Relaxed point defects in HfCu2Rh (P4/mmm)

Each is one defect in a periodic cell, named by the atoms that it adds and removes. Nearby atoms may have rearranged, and its site needn't be the most stable one. Unless it was free, the lattice is the bulk crystal's, which may come from another functional.

One Hf vacancy (Cu24Hf11Rh12), relaxed in r2SCAN:
47
Lattice="-3.791 -7.5821 -3.9937 3.791 -7.5821 3.9937 -7.5821 3.791 3.9937" pbc="T T T"
Cu -3.788 -9.44 -2.033
Cu -5.637 -7.576 -2.038
Cu -1.948 -7.592 -2.04
Cu -3.787 -5.727 -2.034
Cu -1.896 -3.791 -1.997
Rh -1.857 -13.302 0.004
Hf -0.004 -11.387 0
Rh -1.904 -9.47 -0.006
Hf -3.807 -7.587 0.007
Hf 0 -7.582 0
Hf -7.613 -7.534 -0.005
Rh -5.667 -5.674 -0.013
Rh -1.9 -5.703 -0.01
Hf -7.596 -3.797 -0.002
Hf -3.713 -3.736 -0.008
Rh -5.687 -1.896 0
Rh -1.846 -1.847 -0.003
Cu -1.877 -11.372 2.01
Cu -3.805 -9.494 1.987
Cu 0.008 -9.465 1.989
Cu -5.711 -7.583 1.983
Cu -1.912 -7.589 2.005
Cu -7.593 -5.68 2.002
Cu -3.791 -5.687 1.997
Cu 0.011 -5.693 1.991
Cu -5.67 -3.784 1.988
Cu -1.871 -3.79 2.011
Cu 1.896 -3.791 1.997
Cu -7.59 -1.908 2.005
Cu -3.777 -1.879 2.007
Cu -5.705 -0.002 1.983
Cu -3.791 1.896 1.997
Rh -5.736 -9.526 3.996
Hf -3.87 -7.637 4.002
Hf 0.014 -7.576 3.996
Rh -5.682 -5.67 4.003
Rh -1.915 -5.7 4.006
Hf -3.775 -3.786 3.986
Hf 0.031 -3.839 3.999
Rh -5.678 -1.903 3.999
Rh -1.896 -1.896 3.994
Hf -7.578 0.014 3.994
Rh -5.725 1.929 3.99
Cu -3.795 -5.646 6.027
Cu -5.634 -3.781 6.034
Cu -1.945 -3.797 6.032
Cu -3.794 -1.933 6.026
